Relaxed structures: WSi2N4 on ZrSSe

In the stack, the two sheets are strained by up to about 3% to share a cell.

The stack (N28S4Se4Si14W7Zr4), relaxed in r2SCAN+rVV10:
61
Lattice="7.5661 0 0 -3.7831 6.5525 0 0 0 27.319" pbc="T T F"
S 0 2.184 7.024
S 3.782 2.184 7.024
S -1.892 5.461 7.023
S 1.892 5.46 7.024
Zr 0 0 8.387
Zr 3.784 0 8.386
Zr -1.892 3.277 8.385
Zr 1.891 3.276 8.386
Se 1.893 1.091 9.985
Se 5.674 1.093 9.985
Se -0.002 4.367 9.978
Se 3.784 4.37 9.984
N 3.554 0.794 13.33
N 0.848 1.731 13.334
N 5.714 2.668 13.331
N 3.01 3.6 13.336
N 0.311 4.539 13.343
N -2.391 5.475 13.329
N 2.472 6.409 13.333
Si 1.931 0.482 13.834
Si -0.772 1.418 13.836
Si 4.093 2.354 13.837
Si 1.391 3.29 13.841
Si -1.312 4.226 13.838
Si 3.553 5.161 13.836
Si 0.851 6.1 13.839
N 1.931 0.482 15.566
N -0.772 1.418 15.568
N 4.093 2.354 15.568
N 1.391 3.29 15.571
N -1.313 4.226 15.569
N 3.553 5.162 15.568
N 0.851 6.1 15.569
W 0.31 0.17 16.833
W 5.174 1.106 16.835
W 2.471 2.042 16.834
W -0.231 2.978 16.834
W 4.633 3.914 16.835
W 1.931 4.851 16.834
W -0.771 5.786 16.834
N 1.931 0.482 18.1
N -0.771 1.418 18.1
N 4.092 2.354 18.1
N 1.391 3.291 18.1
N -1.311 4.226 18.1
N 3.553 5.162 18.1
N 0.85 6.099 18.1
Si 1.931 0.482 19.831
Si -0.77 1.418 19.831
Si 4.093 2.354 19.831
Si 1.391 3.291 19.831
Si -1.311 4.226 19.831
Si 3.553 5.162 19.831
Si 0.851 6.099 19.831
N 3.552 0.794 20.336
N 0.851 1.73 20.337
N 5.715 2.666 20.336
N 3.013 3.602 20.336
N 0.31 4.539 20.337
N -2.392 5.474 20.336
N 2.472 6.411 20.337
